Relaxed point defects in InGa4Sb5 (R3m)

Each is one defect in a periodic cell, named by the atoms that it adds and removes. Nearby atoms may have rearranged, and its site needn't be the most stable one. Unless it was free, the lattice is the bulk crystal's, which may come from another functional.

Cu in place of one In atom (CuGa64In15Sb80), relaxed in r2SCAN+rVV10:
160
Lattice="-17.4924 0 0 -8.7462 -15.1488 0 -8.7462 5.0496 17.9114" pbc="T T T"
In -21.968 -15.126 0.011
In -13.043 -15.105 0.008
In -6.634 -11.46 0.005
In -19.705 -11.344 0.025
In -15.34 -11.341 0.018
In -13.125 -7.574 0.021
In -8.762 -7.578 0.019
In -4.387 -7.573 0.014
In -17.505 -7.541 0.018
In -10.937 -3.78 0.019
In -6.544 -3.779 0.019
In -19.597 -3.7 0.006
In -8.761 0.006 0.019
Cu -17.51 -0.009 0.081
Sb -17.5 0.006 2.601
Sb -24.076 -11.375 2.821
Sb -19.686 -11.351 2.832
Sb -15.305 -11.358 2.828
Sb -10.921 -11.371 2.816
Sb -21.868 -7.565 2.822
Sb -17.495 -7.553 2.828
Sb -13.122 -7.567 2.829
Sb -8.751 -7.572 2.828
Sb -19.675 -3.751 2.819
Sb -15.308 -3.756 2.808
Sb -10.938 -3.778 2.827
Sb -6.563 -3.781 2.825
Sb -13.143 0.008 2.82
Sb -8.752 0.009 2.823
Sb -4.358 -0.002 2.82
Ga -26.246 -12.708 3.664
Ga -21.879 -12.618 3.681
Ga -17.497 -12.614 3.684
Ga -13.11 -12.625 3.679
Ga -24.055 -8.844 3.673
Ga -19.68 -8.823 3.685
Ga -15.313 -8.83 3.681
Ga -10.94 -8.848 3.677
Ga -21.858 -5.034 3.674
Ga -17.49 -5.02 3.677
Ga -13.138 -5.036 3.677
Ga -8.755 -5.047 3.688
Ga -6.557 -1.252 3.677
Ga -19.612 -1.212 3.666
Ga -15.382 -1.213 3.653
Ga -10.95 -1.248 3.676
Sb -26.247 -12.627 6.318
Sb -21.875 -12.615 6.331
Sb -17.498 -12.621 6.332
Sb -13.124 -12.621 6.329
Sb -24.058 -8.83 6.324
Sb -19.685 -8.826 6.332
Sb -15.31 -8.828 6.33
Sb -10.938 -8.831 6.327
Sb -21.868 -5.037 6.324
Sb -17.495 -5.034 6.329
Sb -13.13 -5.04 6.327
Sb -8.755 -5.046 6.339
Sb -10.943 -1.255 6.326
Sb -6.567 -1.259 6.326
Sb -19.678 -1.248 6.318
Sb -15.32 -1.249 6.309
Ga -26.244 -10.1 7.176
Ga -21.872 -10.09 7.189
Ga -17.497 -10.092 7.184
Ga -13.124 -10.095 7.184
Ga -24.052 -6.303 7.188
Ga -19.68 -6.298 7.185
Ga -15.314 -6.302 7.19
Ga -10.948 -6.306 7.192
Ga -21.863 -2.51 7.181
Ga -17.496 -2.507 7.187
Ga -13.137 -2.512 7.177
Ga -8.758 -2.517 7.19
Ga -19.681 1.268 7.193
Ga -15.317 1.267 7.187
Ga -10.942 1.27 7.191
Ga -6.563 1.266 7.187
Sb -26.244 -10.095 9.827
Sb -21.866 -10.098 9.836
Sb -17.497 -10.099 9.828
Sb -13.125 -10.1 9.831
Sb -24.051 -6.312 9.839
Sb -19.682 -6.309 9.831
Sb -15.315 -6.312 9.836
Sb -10.947 -6.314 9.845
Sb -21.87 -2.521 9.832
Sb -17.497 -2.523 9.834
Sb -13.131 -2.522 9.829
Sb -8.757 -2.522 9.841
Sb -19.684 1.267 9.838
Sb -15.309 1.265 9.834
Sb -10.938 1.266 9.839
Sb -6.565 1.265 9.834
Ga -28.428 -11.356 10.69
Ga -24.058 -11.356 10.686
Ga -19.679 -11.358 10.704
Ga -15.311 -11.359 10.694
Ga -26.243 -7.569 10.688
Ga -21.862 -7.574 10.702
Ga -17.501 -7.575 10.693
Ga -13.137 -7.579 10.705
Ga -24.058 -3.782 10.688
Ga -19.685 -3.784 10.689
Ga -15.314 -3.788 10.694
Ga -10.948 -3.783 10.694
Ga -21.87 0.005 10.692
Ga -17.497 0.003 10.689
Ga -13.124 0.001 10.693
Ga -8.751 0.007 10.703
Sb -28.43 -11.356 13.338
Sb -24.052 -11.358 13.333
Sb -15.324 -11.364 13.338
Sb -26.247 -7.569 13.339
Sb -17.504 -7.591 13.335
Sb -24.061 -3.78 13.335
Sb -19.684 -3.793 13.337
Sb -15.319 -3.793 13.342
Sb -10.953 -3.782 13.345
Sb -21.874 0.008 13.34
Sb -17.502 0.001 13.336
Sb -13.127 0.004 13.341
Sb -19.666 -11.355 13.352
Sb -21.858 -7.583 13.354
Sb -13.146 -7.584 13.36
Sb -8.757 0.015 13.354
Ga -28.437 -8.831 14.191
Ga -24.056 -8.833 14.189
Ga -21.878 -5.051 14.186
Ga -17.503 -5.071 14.201
Ga -13.137 -5.056 14.205
Ga -26.252 -5.038 14.185
Ga -24.063 -1.255 14.189
Ga -19.691 -1.265 14.184
Ga -15.315 -1.263 14.183
Ga -10.94 -1.254 14.204
Ga -21.877 2.537 14.198
Ga -17.494 2.53 14.181
Ga -13.112 2.535 14.186
Ga -15.334 -8.854 14.251
Ga -19.679 -8.839 14.273
Ga -8.746 2.527 14.273
Sb -28.462 -8.82 16.832
Sb -24.025 -8.817 16.828
Sb -30.662 -5.071 16.841
Sb -17.526 -5.051 16.839
Sb -26.263 -5.018 16.823
Sb -21.874 -5.044 16.822
Sb -28.426 -1.204 16.839
Sb -24.045 -1.241 16.824
Sb -19.679 -1.248 16.821
Sb -15.308 -1.25 16.821
Sb -21.872 2.546 16.834
Sb -17.476 2.542 16.82
Sb -13.084 2.563 16.823
Sb -33.037 -8.969 16.881
Sb -19.423 -8.939 16.893
Sb -26.19 2.805 16.889
In -19.732 -6.401 17.907
In -24.128 1.292 17.9

Cu in place of one In atom (CuGa64In15Sb80, charge -1, atomic moments summing to 0.6 μB), relaxed in r2SCAN+rVV10:
160
Lattice="-17.4924 0 0 -8.7462 -15.1488 0 -8.7462 5.0496 17.9114" pbc="T T T"
In -17.501 -15.143 0.002
In -19.693 -11.352 0.006
In -15.323 -11.356 0
In -17.499 -7.554 0.002
In -13.126 -7.576 0.004
In -8.759 -7.584 0.004
In -4.379 -7.575 0
In -10.941 -3.776 0.004
In -6.544 -3.779 0.004
Cu -17.5 -0.005 0.073
Sb -17.495 0 2.588
Sb -24.07 -11.375 2.803
Sb -19.684 -11.36 2.818
Sb -15.303 -11.365 2.815
Sb -10.918 -11.379 2.8
Sb -21.867 -7.572 2.813
Sb -17.495 -7.563 2.817
Sb -13.12 -7.574 2.818
Sb -8.748 -7.577 2.819
Sb -19.678 -3.763 2.799
Sb -15.312 -3.765 2.796
Sb -10.937 -3.783 2.817
Sb -6.56 -3.785 2.817
Sb -13.141 -0.001 2.804
Sb -8.748 0 2.813
Sb -4.356 -0.009 2.802
Ga -26.237 -12.711 3.647
Ga -19.608 -1.221 3.643
Ga -15.379 -1.22 3.638
Ga -21.88 -12.627 3.665
Ga -17.494 -12.622 3.671
Ga -13.106 -12.633 3.663
Ga -24.051 -8.852 3.665
Ga -10.937 -8.858 3.665
Ga -19.679 -8.833 3.675
Ga -15.31 -8.837 3.671
Ga -21.853 -5.04 3.664
Ga -17.494 -5.027 3.666
Ga -13.138 -5.041 3.665
Ga -8.751 -5.049 3.675
Ga -10.949 -1.25 3.665
Ga -6.548 -1.253 3.666
Sb -26.242 -12.631 6.303
Sb -21.87 -12.621 6.319
Sb -17.495 -12.623 6.323
Sb -13.121 -12.625 6.317
Sb -24.056 -8.836 6.318
Sb -19.682 -8.832 6.324
Sb -15.308 -8.833 6.323
Sb -10.936 -8.837 6.317
Sb -21.865 -5.044 6.317
Sb -17.493 -5.042 6.319
Sb -13.126 -5.045 6.318
Sb -8.75 -5.049 6.327
Sb -19.675 -1.256 6.299
Sb -15.317 -1.255 6.296
Sb -10.94 -1.259 6.318
Sb -6.562 -1.262 6.317
Ga -26.241 -10.108 7.17
Ga -21.868 -10.098 7.183
Ga -17.495 -10.097 7.184
Ga -13.121 -10.101 7.182
Ga -24.05 -6.309 7.18
Ga -19.677 -6.304 7.181
Ga -15.311 -6.307 7.186
Ga -10.942 -6.311 7.18
Ga -21.858 -2.515 7.171
Ga -17.494 -2.514 7.175
Ga -13.135 -2.515 7.168
Ga -8.752 -2.519 7.181
Ga -19.677 1.261 7.177
Ga -15.312 1.262 7.175
Ga -10.938 1.266 7.185
Ga -6.558 1.264 7.182
Sb -26.24 -10.1 9.821
Sb -21.861 -10.102 9.832
Sb -17.494 -10.1 9.831
Sb -13.125 -10.103 9.83
Sb -24.048 -6.317 9.831
Sb -19.676 -6.314 9.829
Sb -15.311 -6.316 9.833
Sb -10.94 -6.315 9.832
Sb -21.865 -2.524 9.822
Sb -17.492 -2.526 9.824
Sb -13.127 -2.525 9.82
Sb -8.75 -2.522 9.831
Sb -19.679 1.264 9.826
Sb -15.306 1.261 9.824
Sb -10.933 1.264 9.834
Sb -6.561 1.266 9.831
Ga -28.425 -11.36 10.687
Ga -24.053 -11.361 10.683
Ga -19.675 -11.362 10.711
Ga -15.309 -11.36 10.708
Ga -26.239 -7.573 10.685
Ga -21.859 -7.578 10.701
Ga -17.495 -7.578 10.707
Ga -13.128 -7.58 10.701
Ga -24.053 -3.787 10.682
Ga -19.68 -3.786 10.685
Ga -15.308 -3.79 10.69
Ga -10.941 -3.785 10.683
Ga -21.865 0.002 10.688
Ga -17.494 0.001 10.686
Ga -13.119 -0.001 10.688
Ga -8.746 0.006 10.702
Sb -28.428 -11.36 13.334
Sb -24.047 -11.363 13.33
Sb -26.239 -7.574 13.333
Sb -17.495 -7.599 13.35
Sb -24.052 -3.787 13.328
Sb -19.678 -3.795 13.332
Sb -15.313 -3.795 13.338
Sb -10.942 -3.786 13.332
Sb -21.869 0.007 13.335
Sb -17.494 -0.001 13.332
Sb -13.118 0.002 13.336
Sb -19.662 -11.357 13.356
Sb -15.323 -11.358 13.353
Sb -21.852 -7.588 13.351
Sb -13.137 -7.587 13.353
Sb -8.749 0.016 13.351
Ga -28.429 -8.832 14.187
Ga -24.049 -8.836 14.187
Ga -21.87 -5.057 14.184
Ga -17.497 -5.073 14.203
Ga -13.123 -5.057 14.193
Ga -26.244 -5.043 14.18
Ga -24.058 -1.262 14.185
Ga -19.685 -1.266 14.182
Ga -15.305 -1.264 14.183
Ga -10.929 -1.261 14.193
Ga -21.876 2.536 14.201
Ga -17.49 2.529 14.181
Ga -13.107 2.532 14.193
Ga -19.675 -8.844 14.284
Ga -15.316 -8.847 14.278
Ga -8.744 2.524 14.289
Sb -28.453 -8.83 16.826
Sb -24.028 -8.836 16.825
Sb -30.645 -5.066 16.83
Sb -21.865 -5.053 16.821
Sb -17.516 -5.063 16.838
Sb -26.251 -5.034 16.819
Sb -19.681 -1.252 16.82
Sb -15.311 -1.256 16.821
Sb -28.427 -1.225 16.829
Sb -24.05 -1.243 16.821
Sb -21.881 2.544 16.836
Sb -17.483 2.533 16.82
Sb -13.091 2.544 16.828
Sb -33.03 -8.963 16.899
Sb -19.436 -8.957 16.901
Sb -26.214 2.8 16.902
In -30.705 -10.063 17.897
In -21.782 -10.06 17.893
In -32.837 -6.403 17.893
In -19.713 -6.409 17.885
In -28.339 1.329 17.89
In -24.134 1.3 17.882

Cu in place of one In atom (CuGa64In15Sb80, charge -2), relaxed in r2SCAN+rVV10:
160
Lattice="-17.4924 0 0 -8.7462 -15.1488 0 -8.7462 5.0496 17.9114" pbc="T T T"
Cu -17.487 0.009 0.058
Sb -17.494 0 2.558
Sb -24.071 -11.373 2.78
Sb -19.685 -11.363 2.804
Sb -15.301 -11.365 2.803
Sb -10.92 -11.379 2.775
Sb -21.869 -7.574 2.806
Sb -17.494 -7.568 2.803
Sb -13.119 -7.574 2.806
Sb -8.75 -7.58 2.809
Sb -19.679 -3.766 2.777
Sb -15.316 -3.766 2.777
Sb -10.941 -3.785 2.81
Sb -6.558 -3.785 2.811
Sb -13.141 -0.002 2.782
Sb -8.748 -0.002 2.807
Sb -4.356 -0.008 2.777
Ga -26.239 -12.712 3.617
Ga -17.497 -5.028 3.649
Ga -19.604 -1.217 3.614
Ga -15.384 -1.216 3.617
Ga -21.885 -12.628 3.651
Ga -17.493 -12.621 3.661
Ga -13.102 -12.635 3.651
Ga -24.052 -8.857 3.655
Ga -10.938 -8.864 3.653
Ga -19.678 -8.835 3.664
Ga -15.309 -8.837 3.662
Ga -21.846 -5.039 3.654
Ga -13.145 -5.04 3.654
Ga -8.75 -5.048 3.662
Ga -10.954 -1.247 3.656
Ga -6.541 -1.247 3.656
Sb -26.237 -12.633 6.28
Sb -21.869 -12.624 6.307
Sb -17.494 -12.624 6.316
Sb -13.116 -12.627 6.307
Sb -24.056 -8.839 6.309
Sb -19.681 -8.836 6.317
Sb -15.307 -8.835 6.316
Sb -10.933 -8.842 6.307
Sb -21.864 -5.046 6.308
Sb -17.494 -5.045 6.306
Sb -13.123 -5.047 6.308
Sb -8.747 -5.049 6.315
Sb -19.671 -1.259 6.278
Sb -15.315 -1.256 6.279
Sb -10.938 -1.259 6.309
Sb -6.558 -1.26 6.309
Ga -26.239 -10.115 7.161
Ga -21.868 -10.101 7.177
Ga -17.493 -10.098 7.185
Ga -13.12 -10.104 7.177
Ga -24.047 -6.313 7.171
Ga -19.676 -6.307 7.176
Ga -15.311 -6.306 7.179
Ga -10.938 -6.315 7.168
Ga -21.852 -2.515 7.16
Ga -17.492 -2.515 7.161
Ga -13.136 -2.515 7.159
Ga -8.747 -2.518 7.169
Ga -19.669 1.257 7.161
Ga -15.313 1.259 7.163
Ga -10.939 1.267 7.179
Ga -6.556 1.266 7.178
Sb -26.239 -10.103 9.812
Sb -21.861 -10.101 9.825
Sb -17.492 -10.1 9.833
Sb -13.124 -10.103 9.826
Sb -24.046 -6.315 9.821
Sb -19.673 -6.316 9.825
Sb -15.311 -6.318 9.828
Sb -10.936 -6.316 9.818
Sb -21.863 -2.523 9.812
Sb -17.493 -2.527 9.813
Sb -13.123 -2.524 9.811
Sb -8.745 -2.519 9.819
Sb -19.679 1.261 9.812
Sb -15.306 1.259 9.813
Sb -10.931 1.268 9.827
Sb -6.56 1.268 9.828
Ga -28.425 -11.364 10.682
Ga -24.052 -11.363 10.678
Ga -19.677 -11.358 10.714
Ga -15.308 -11.359 10.718
Ga -26.237 -7.575 10.674
Ga -21.86 -7.576 10.698
Ga -17.494 -7.579 10.72
Ga -13.124 -7.577 10.696
Ga -24.05 -3.786 10.676
Ga -19.68 -3.787 10.681
Ga -15.306 -3.789 10.682
Ga -10.934 -3.786 10.672
Ga -21.864 0.001 10.685
Ga -17.494 -0.001 10.679
Ga -13.117 0 10.682
Ga -8.745 0.007 10.697
Sb -28.431 -11.363 13.329
Sb -24.043 -11.364 13.324
Sb -26.233 -7.577 13.319
Sb -21.844 -7.588 13.346
Sb -13.132 -7.583 13.344
Sb -24.046 -3.788 13.321
Sb -19.673 -3.795 13.328
Sb -15.309 -3.798 13.329
Sb -10.93 -3.787 13.317
Sb -21.867 0.007 13.331
Sb -17.491 -0.003 13.326
Sb -13.115 0.004 13.328
Sb -8.745 0.019 13.346
Sb -19.656 -11.353 13.356
Sb -15.328 -11.349 13.361
Sb -17.492 -7.606 13.364
Ga -28.424 -8.829 14.177
Ga -24.045 -8.832 14.177
Ga -21.866 -5.058 14.18
Ga -17.492 -5.075 14.201
Ga -13.11 -5.054 14.178
Ga -26.235 -5.049 14.171
Ga -24.058 -1.264 14.181
Ga -19.682 -1.267 14.179
Ga -15.3 -1.268 14.179
Ga -10.923 -1.265 14.179
Ga -21.883 2.537 14.201
Ga -17.49 2.53 14.176
Ga -13.1 2.534 14.196
Ga -19.679 -8.844 14.305
Ga -15.299 -8.836 14.303
Ga -8.746 2.523 14.305
Sb -28.443 -8.838 16.813
Sb -24.042 -8.842 16.812
Sb -30.625 -5.054 16.814
Sb -21.851 -5.057 16.815
Sb -17.499 -5.08 16.835
Sb -26.237 -5.046 16.81
Sb -19.681 -1.257 16.818
Sb -15.313 -1.262 16.819
Sb -28.424 -1.242 16.814
Sb -24.055 -1.239 16.816
Sb -21.897 2.547 16.836
Sb -17.494 2.526 16.816
Sb -13.099 2.534 16.83
Sb -33.026 -8.959 16.914
Sb -19.455 -8.984 16.916
Sb -26.247 2.805 16.916
In -26.245 -10.089 17.899
In -30.699 -10.035 17.864
In -21.793 -10.048 17.859
In -32.793 -6.405 17.863
In -19.692 -6.425 17.857
In -28.429 -6.308 17.896
In -24.049 -6.312 17.895
In -26.24 -2.518 17.895
In -21.876 -2.527 17.899
In -17.5 -2.546 17.899
In -13.115 -2.524 17.899
In -28.337 1.31 17.86
In -24.153 1.314 17.858
In -19.701 1.278 17.9
In -15.294 1.272 17.901

Co in place of one Ga atom (CoGa27In7Sb35, atomic moments summing to 1.9 μB), loosely relaxed in r2SCAN+rVV10:
70
Lattice="-8.7462 -7.5744 0 2.1865 -11.3616 0 0 -2.5248 17.9114" pbc="T T T"
In -6.556 -11.392 0.011
In -2.18 -11.356 0.017
In -8.741 -7.592 0.039
In -4.396 -7.575 0.019
In -2.176 -3.797 0.004
In -4.372 -15.153 0.079
In -0.013 -7.588 0.091
Sb -6.56 -18.816 2.835
Sb -6.578 -11.352 2.815
Sb -2.202 -11.36 2.823
Sb -4.378 -7.542 2.823
Sb -2.165 -3.764 2.807
Sb -4.472 -15.195 2.873
Sb 0.101 -7.654 2.884
Co -6.545 -16.425 3.664
Ga -4.393 -12.644 3.672
Ga 0.032 -12.588 3.664
Ga -6.592 -8.803 3.66
Ga -2.184 -8.816 3.665
Ga -0.001 -5.085 3.663
Ga -4.384 -4.994 3.662
Sb -6.556 -16.389 6.181
Sb -4.387 -12.612 6.321
Sb 0 -12.596 6.314
Sb -6.566 -8.808 6.312
Sb -2.191 -8.826 6.316
Sb -4.367 -5.033 6.315
Sb 0.012 -5.035 6.313
Ga -4.394 -17.638 7.153
Ga -6.554 -13.922 7.168
Ga -2.18 -13.88 7.165
Ga -4.376 -10.093 7.163
Ga 0.037 -10.068 7.154
Ga -2.168 -6.307 7.163
Ga 0.004 -2.516 7.164
Sb -4.377 -17.66 9.807
Sb -6.564 -13.884 9.818
Sb -2.189 -13.877 9.818
Sb -4.377 -10.089 9.813
Sb 0.002 -10.086 9.805
Sb -2.189 -6.304 9.816
Sb -0.006 -2.52 9.817
Ga -6.55 -18.94 10.663
Ga -4.366 -15.155 10.677
Ga -6.552 -11.367 10.666
Ga -2.177 -11.363 10.663
Ga -4.367 -7.577 10.668
Ga 0.006 -7.583 10.679
Ga -2.182 -3.794 10.681
Sb -6.563 -18.939 13.315
Sb -4.377 -15.157 13.331
Sb -6.559 -11.361 13.318
Sb -2.187 -11.363 13.317
Sb -4.371 -7.576 13.324
Sb -0.001 -7.584 13.329
Sb -2.195 -3.791 13.334
Ga -6.553 -16.435 14.196
Ga -2.187 -16.434 14.2
Ga -4.365 -12.641 14.175
Ga 0.008 -12.636 14.182
Ga -2.176 -8.858 14.19
Ga -6.552 -8.847 14.174
Ga 0.01 -5.065 14.166
Sb -6.567 -16.451 16.834
Sb -2.192 -16.419 16.839
Sb -4.377 -12.63 16.815
Sb 0.014 -12.622 16.819
Sb -2.182 -8.863 16.831
Sb -6.571 -8.825 16.811
Sb 0.016 -5.058 16.804

Co in place of one Ga atom (CoGa27In7Sb35, charge +2, atomic moments summing to 1.9 μB), relaxed in r2SCAN+rVV10:
70
Lattice="-8.7462 -7.5744 0 2.1865 -11.3616 0 0 -2.5248 17.9114" pbc="T T T"
In -6.549 -11.373 0.04
In -2.172 -11.349 0.047
In -4.388 -7.565 0.044
In -2.175 -3.776 0.037
In -6.553 -18.937 0.077
In -4.373 -15.146 0.115
In -0.001 -7.579 0.134
Sb -6.567 -11.364 2.832
Sb -2.201 -11.353 2.844
Sb -4.396 -7.555 2.839
Sb -2.166 -3.762 2.829
Sb -6.562 -18.85 2.863
Sb -4.442 -15.193 2.918
Sb 0.055 -7.631 2.938
Co -6.56 -16.426 3.674
Ga -4.383 -12.644 3.693
Ga 0.022 -12.593 3.673
Ga -6.592 -8.829 3.67
Ga -2.208 -8.819 3.684
Ga 0.001 -5.065 3.686
Ga -4.366 -5.016 3.671
Sb -6.572 -16.367 6.225
Sb -4.383 -12.613 6.334
Sb -0.003 -12.603 6.314
Sb -6.568 -8.824 6.315
Sb -2.204 -8.821 6.325
Sb -4.364 -5.034 6.313
Sb 0 -5.03 6.326
Ga -4.378 -17.656 7.111
Ga 0.004 -10.083 7.13
Ga -6.563 -13.893 7.171
Ga -2.181 -13.883 7.163
Ga -4.377 -10.1 7.174
Ga -2.172 -6.307 7.17
Ga -0.004 -2.513 7.163
Sb -4.378 -17.666 9.775
Sb -6.568 -13.885 9.818
Sb -2.186 -13.885 9.81
Sb -4.383 -10.092 9.814
Sb 0 -10.096 9.786
Sb -2.188 -6.306 9.813
Sb -0.005 -2.522 9.807
Ga -6.55 -18.941 10.641
Ga -4.369 -15.162 10.647
Ga -2.182 -11.369 10.648
Ga -6.56 -11.369 10.655
Ga -4.365 -7.579 10.65
Ga -0.001 -7.593 10.658
Ga -2.18 -3.792 10.67
Sb -6.556 -18.937 13.291
Sb -4.377 -15.159 13.3
Sb -6.557 -11.362 13.302
Sb -2.18 -11.362 13.299
Sb -4.368 -7.574 13.304
Sb 0.002 -7.579 13.305
Sb -2.189 -3.789 13.319
Ga -6.556 -16.428 14.177
Ga -2.187 -16.423 14.177
Ga -4.366 -12.638 14.154
Ga 0.013 -12.627 14.171
Ga -2.168 -8.855 14.176
Ga -6.549 -8.839 14.161
Ga 0.009 -5.053 14.162
Sb -6.559 -16.457 16.816
Sb -2.187 -16.43 16.814
Sb -4.358 -12.636 16.792
Sb 0.029 -12.621 16.811
Sb -2.171 -8.854 16.816
Sb -6.564 -8.835 16.795
Sb 0.024 -5.061 16.794

Co in place of one Ga atom (CoGa27In7Sb35, charge -2, atomic moments summing to 1.8 μB), loosely relaxed in r2SCAN+rVV10:
70
Lattice="-8.7462 -7.5744 0 2.1865 -11.3616 0 0 -2.5248 17.9114" pbc="T T T"
In -6.561 -11.41 0.017
In -2.167 -11.364 0.007
In -4.402 -7.576 0.018
In -2.174 -3.803 -0.001
In -4.352 -15.163 0.105
In -8.736 -7.608 0.107
In -0.017 -7.593 0.074
Sb -6.552 -11.373 2.831
Sb -2.186 -11.353 2.822
Sb -4.425 -7.547 2.827
Sb -2.159 -3.765 2.81
Sb -6.562 -18.724 2.901
Sb -4.472 -15.224 2.903
Sb 0.011 -7.623 2.874
Co -6.614 -16.323 3.586
Ga -4.342 -12.687 3.641
Ga 0.077 -12.586 3.616
Ga -6.639 -8.826 3.616
Ga -2.222 -8.817 3.639
Ga 0.002 -5.09 3.644
Ga -4.368 -5.001 3.625
Sb -6.554 -16.399 6.095
Sb -4.384 -12.614 6.309
Sb -0.006 -12.594 6.292
Sb -6.561 -8.806 6.293
Sb -2.185 -8.83 6.307
Sb -4.374 -5.041 6.298
Sb 0.019 -5.035 6.31
Ga -4.42 -17.629 7.132
Ga -6.544 -13.963 7.142
Ga 0.076 -10.058 7.131
Ga -2.168 -6.307 7.149
Ga 0.009 -2.511 7.145
Ga -2.172 -13.886 7.152
Ga -4.37 -10.096 7.154
Sb -4.372 -17.661 9.801
Sb -6.56 -13.882 9.808
Sb -2.187 -13.881 9.816
Sb -4.374 -10.087 9.814
Sb 0.001 -10.087 9.797
Sb -2.182 -6.304 9.814
Sb -0.004 -2.515 9.808
Ga -6.547 -18.935 10.669
Ga -4.365 -15.157 10.685
Ga -6.549 -11.367 10.671
Ga -2.171 -11.366 10.671
Ga -4.364 -7.574 10.676
Ga 0.017 -7.583 10.688
Ga -2.174 -3.792 10.685
Sb -6.559 -18.939 13.323
Sb -4.376 -15.154 13.34
Sb -6.559 -11.358 13.328
Sb -2.188 -11.368 13.329
Sb -4.376 -7.579 13.333
Sb 0.001 -7.579 13.343
Sb -2.189 -3.789 13.342
Ga -6.548 -16.435 14.217
Ga -2.178 -16.433 14.211
Ga -4.365 -12.64 14.207
Ga 0.014 -12.635 14.208
Ga -2.176 -8.858 14.205
Ga -6.551 -8.848 14.213
Ga 0.016 -5.062 14.203
Sb -2.2 -16.421 16.844
Sb -4.386 -12.632 16.843
Sb 0.029 -12.632 16.84
Sb -2.196 -8.858 16.837
Sb -6.595 -8.828 16.843
Sb 0.01 -5.045 16.835
Sb -6.559 -16.46 16.852

Co in place of one Ga atom (CoGa27In7Sb35, charge -1, atomic moments summing to 2.5 μB), loosely relaxed in r2SCAN+rVV10:
70
Lattice="-8.7462 -7.5744 0 2.1865 -11.3616 0 0 -2.5248 17.9114" pbc="T T T"
In -2.169 -11.361 -0.001
In -4.39 -7.577 0.01
In 0.002 -0.025 0.042
In -4.364 -15.149 0.057
In -0.003 -7.583 0.066
Sb -6.569 -18.825 2.844
Sb -6.575 -11.349 2.81
Sb -2.192 -11.345 2.813
Sb -4.39 -7.544 2.819
Sb -2.182 -3.768 2.807
Sb -4.477 -15.17 2.859
Sb 0.095 -7.632 2.871
Ga -6.596 -8.818 3.65
Ga 0 -5.082 3.649
Ga -4.4 -5.001 3.647
Co -6.544 -16.422 3.656
Ga -4.371 -12.635 3.652
Ga 0.036 -12.6 3.651
Ga -2.172 -8.808 3.651
Sb -6.561 -16.396 6.185
Sb -4.385 -12.61 6.311
Sb -0.007 -12.602 6.311
Sb -6.567 -8.814 6.31
Sb -2.188 -8.826 6.311
Sb -4.378 -5.035 6.309
Sb 0.01 -5.036 6.308
Ga -4.397 -17.648 7.153
Ga -6.548 -13.926 7.161
Ga -2.181 -13.883 7.164
Ga -4.37 -10.096 7.161
Ga 0.041 -10.075 7.155
Ga -2.171 -6.308 7.157
Ga 0.005 -2.521 7.162
Sb -4.378 -17.663 9.81
Sb -6.564 -13.884 9.818
Sb -2.191 -13.88 9.82
Sb -4.378 -10.09 9.815
Sb -0.001 -10.09 9.809
Sb -2.189 -6.303 9.815
Sb -0.007 -2.52 9.818
Ga -6.549 -18.942 10.672
Ga -4.366 -15.157 10.682
Ga -6.552 -11.367 10.674
Ga -2.177 -11.366 10.67
Ga -4.366 -7.579 10.674
Ga 0.007 -7.584 10.681
Ga -2.18 -3.794 10.687
Sb -6.56 -18.94 13.325
Sb -4.377 -15.153 13.335
Sb -6.559 -11.36 13.328
Sb -2.187 -11.365 13.324
Sb -4.375 -7.58 13.332
Sb -0.002 -7.582 13.333
Sb -2.192 -3.79 13.34
Ga -6.551 -16.432 14.2
Ga -2.182 -16.433 14.201
Ga -4.363 -12.64 14.192
Ga 0.012 -12.635 14.197
Ga -6.551 -8.85 14.204
Ga -2.174 -8.859 14.199
Ga 0.013 -5.067 14.185
Sb -6.567 -16.437 16.833
Sb -2.193 -16.414 16.837
Sb -4.377 -12.625 16.828
Sb 0.015 -12.614 16.831
Sb -2.188 -8.855 16.838
Sb -6.581 -8.826 16.839
Sb 0.008 -5.053 16.82
In -6.552 -13.916 17.909
In -2.175 -6.325 17.905

Co in place of one Ga atom (CoGa27In7Sb35, charge +1, atomic moments summing to 1.3 μB), relaxed in r2SCAN+rVV10:
70
Lattice="-8.7462 -7.5744 0 2.1865 -11.3616 0 0 -2.5248 17.9114" pbc="T T T"
In -6.548 -11.384 0.027
In -2.174 -11.355 0.031
In -4.389 -7.578 0.027
In -2.173 -3.787 0.026
In -4.374 -15.165 0.109
In -8.741 -7.592 0.055
In -0.001 -7.589 0.121
Sb -6.567 -18.839 2.843
Sb -6.571 -11.365 2.827
Sb -2.204 -11.357 2.836
Sb -4.398 -7.558 2.83
Sb -2.162 -3.765 2.825
Sb -4.442 -15.198 2.918
Sb 0.065 -7.644 2.928
Co -6.55 -16.429 3.662
Ga -4.385 -12.645 3.689
Ga 0.026 -12.592 3.667
Ga -6.597 -8.825 3.662
Ga -2.206 -8.82 3.675
Ga 0.006 -5.079 3.682
Ga -4.362 -5.019 3.664
Sb -6.557 -16.354 6.2
Sb -4.381 -12.602 6.333
Sb 0.001 -12.591 6.312
Sb -6.573 -8.811 6.311
Sb -2.2 -8.817 6.321
Sb -4.361 -5.031 6.312
Sb 0.005 -5.028 6.326
Ga -4.38 -17.641 7.121
Ga 0.024 -10.066 7.129
Ga -6.555 -13.894 7.174
Ga -2.177 -13.877 7.164
Ga -4.377 -10.088 7.176
Ga -2.166 -6.303 7.176
Ga -0.002 -2.509 7.167
Sb -4.377 -17.66 9.786
Sb -6.564 -13.878 9.822
Sb -2.184 -13.88 9.816
Sb -4.38 -10.086 9.821
Sb 0.003 -10.085 9.787
Sb -2.184 -6.303 9.824
Sb -0.007 -2.516 9.815
Ga -6.548 -18.936 10.652
Ga -4.364 -15.159 10.663
Ga -6.557 -11.365 10.665
Ga -2.176 -11.365 10.655
Ga -4.363 -7.575 10.666
Ga 0.008 -7.588 10.677
Ga -2.177 -3.792 10.69
Sb -6.557 -18.933 13.306
Sb -4.375 -15.16 13.319
Sb -6.557 -11.357 13.314
Sb -2.181 -11.364 13.31
Sb -4.368 -7.573 13.325
Sb 0.001 -7.582 13.327
Sb -2.19 -3.788 13.34
Ga -6.55 -16.431 14.198
Ga -2.183 -16.428 14.203
Ga -4.364 -12.641 14.162
Ga 0.017 -12.629 14.184
Ga -2.167 -8.861 14.194
Ga -6.547 -8.841 14.171
Ga 0.016 -5.06 14.169
Sb -6.565 -16.455 16.839
Sb -2.199 -16.429 16.841
Sb -4.369 -12.637 16.803
Sb 0.018 -12.619 16.824
Sb -2.181 -8.855 16.835
Sb -6.572 -8.835 16.809
Sb 0.017 -5.064 16.802
